Relaxed surfaces of ScHf2N3 (P-3m1)

Miller indices refer to the conventional cell with roughly a = 3.2 Å, c = 7.8 Å. A slab's termination, or an adsorbate's site, needn't be the most stable one. Unless it was free, the lattice is the bulk crystal's, which may come from another functional.

A (10-12) slab (8 Hf, 12 N and 4 Sc atoms), relaxed in r2SCAN:
24
Lattice="3.1922 0 0 0 9.5794 0 0 0 21.7943" pbc="T T F"
N 1.596 1.601 7.472
N 1.596 4.74 7.5
N 1.596 8.024 7.525
Hf 0 0.002 7.616
Hf 0 3.211 7.626
Sc 0 6.369 7.586
N 0 -0.001 9.669
N 0 3.19 9.694
N 0 6.389 9.693
Hf 1.596 1.6 9.834
Sc 1.596 4.818 9.825
Hf 1.596 7.95 9.833
Hf 0 0.04 11.962
Sc 0 3.172 11.97
Hf 0 6.389 11.96
N 1.596 1.601 12.101
N 1.596 4.799 12.1
N 1.596 7.991 12.126
Sc 1.596 1.62 14.208
Hf 1.596 4.779 14.169
Hf 1.596 7.988 14.178
N 0 3.25 14.295
N 0 6.388 14.322
N 0 9.545 14.27

A (10-12) slab with CO added as an adsorbate (1 C, 16 Hf, 24 N, 1 O and 8 Sc atoms), relaxed in r2SCAN with the first 24 atoms held:
50
Lattice="6.3843 0 0 0 9.5794 0 0 0 21.7943" pbc="T T F"
N 1.596 1.601 6.222
N 4.788 1.601 6.222
N 1.596 4.74 6.25
N 4.788 4.74 6.25
Sc 0 6.369 6.336
Sc 3.192 6.369 6.336
N 1.596 8.024 6.275
N 4.788 8.024 6.275
Hf 0 0.002 6.366
Hf 3.192 0.002 6.366
Hf 0 3.211 6.376
Hf 3.192 3.211 6.376
N 0 -0.001 8.419
N 3.192 -0.001 8.419
N 0 3.19 8.444
N 3.192 3.19 8.444
N 0 6.389 8.443
N 3.192 6.389 8.443
Hf 1.596 1.6 8.584
Hf 4.788 1.6 8.584
Sc 1.596 4.818 8.575
Sc 4.788 4.818 8.575
Hf 1.596 7.95 8.583
Hf 4.788 7.95 8.583
Hf 6.376 0.017 10.744
Sc 3.194 3.169 10.71
Sc 6.383 3.17 10.714
Hf 3.19 6.42 10.734
Hf 6.378 6.41 10.734
N 1.594 1.59 10.837
N 4.786 1.588 10.843
N 1.594 4.804 10.844
Hf 3.187 9.576 10.756
N 4.789 4.807 10.851
N 1.601 7.985 10.903
N 4.778 7.985 10.898
N 0.006 0.1 12.916
Hf 1.597 4.767 12.911
Hf 4.788 4.764 12.919
N 0.008 6.265 12.948
Sc 1.597 1.612 12.954
Sc 4.789 1.609 12.964
N 3.193 3.247 13.027
N 6.383 3.247 13.031
N 3.185 6.371 13.044
N 3.182 9.552 13.002
Hf 1.52 7.996 13.117
Hf 4.845 7.994 13.114
C 6.235 8.043 14.823
O 0.954 8.051 15.343

A (10-12) slab with CO added as an adsorbate (1 C, 16 Hf, 24 N, 1 O and 8 Sc atoms), relaxed in r2SCAN with the first 24 atoms held:
50
Lattice="6.3843 0 0 0 9.5794 0 0 0 21.7943" pbc="T T F"
N 1.596 1.601 6.222
N 4.788 1.601 6.222
N 1.596 4.74 6.25
N 4.788 4.74 6.25
Sc 0 6.369 6.336
Sc 3.192 6.369 6.336
N 1.596 8.024 6.275
N 4.788 8.024 6.275
Hf 0 0.002 6.366
Hf 3.192 0.002 6.366
Hf 0 3.211 6.376
Hf 3.192 3.211 6.376
N 0 -0.001 8.419
N 3.192 -0.001 8.419
N 0 3.19 8.444
N 3.192 3.19 8.444
N 0 6.389 8.443
N 3.192 6.389 8.443
Hf 1.596 1.6 8.584
Hf 4.788 1.6 8.584
Sc 1.596 4.818 8.575
Sc 4.788 4.818 8.575
Hf 1.596 7.95 8.583
Hf 4.788 7.95 8.583
Hf 0.009 0.02 10.734
Hf 3.184 0.02 10.734
Sc 3.193 3.169 10.713
Sc 6.383 3.169 10.713
Hf 0.01 6.407 10.733
Hf 3.182 6.407 10.733
N 4.788 1.593 10.844
N 4.788 4.803 10.84
N 1.596 7.99 10.84
N 1.596 1.593 10.852
N 1.596 4.804 10.852
N 4.788 7.988 10.89
Hf 1.596 4.77 12.925
Hf 4.788 4.776 12.91
Sc 1.596 1.61 12.964
Sc 4.788 1.614 12.954
N 0.002 3.246 13.036
N 3.19 3.246 13.036
N 3.212 6.357 13.036
N 6.364 6.357 13.036
Hf 1.596 7.976 13.044
Hf 4.788 7.998 12.951
N 3.211 9.564 12.993
N 6.365 9.564 12.993
C 1.595 7.832 15.331
O 1.595 7.676 16.471

A (10-12) slab with CO added as an adsorbate (1 C, 16 Hf, 24 N, 1 O and 8 Sc atoms), relaxed in r2SCAN with the first 24 atoms held:
50
Lattice="6.3843 0 0 0 9.5794 0 0 0 21.7943" pbc="T T F"
N 1.596 1.601 6.222
N 4.788 1.601 6.222
N 1.596 4.74 6.25
N 4.788 4.74 6.25
Sc 0 6.369 6.336
Sc 3.192 6.369 6.336
N 1.596 8.024 6.275
N 4.788 8.024 6.275
Hf 0 0.002 6.366
Hf 3.192 0.002 6.366
Hf 0 3.211 6.376
Hf 3.192 3.211 6.376
N 0 -0.001 8.419
N 3.192 -0.001 8.419
N 0 3.19 8.444
N 3.192 3.19 8.444
N 0 6.389 8.443
N 3.192 6.389 8.443
Hf 1.596 1.6 8.584
Hf 4.788 1.6 8.584
Sc 1.596 4.818 8.575
Sc 4.788 4.818 8.575
Hf 1.596 7.95 8.583
Hf 4.788 7.95 8.583
Hf 3.182 0.01 10.738
Hf 6.373 0.038 10.696
Sc 0.004 3.161 10.733
Sc 3.182 3.161 10.726
Hf 3.184 6.404 10.717
Hf 6.382 6.405 10.734
N 4.777 1.6 10.843
N 1.594 1.588 10.869
N 1.588 4.804 10.869
N 4.791 4.802 10.866
N 1.603 7.977 10.919
N 4.774 7.97 10.915
N 6.35 0.106 12.789
Hf 1.586 4.767 12.935
Hf 4.792 4.758 12.931
N 3.222 9.54 12.922
Sc 4.761 1.597 13
N 6.378 6.314 13.01
Sc 1.622 1.573 13.084
N 3.188 3.241 13.061
N 6.38 3.255 13.062
N 3.181 6.398 13.101
Hf 1.56 8.027 13.111
Hf 4.777 7.984 13.085
C 6.259 9.197 14.162
O 1.077 9.513 14.747
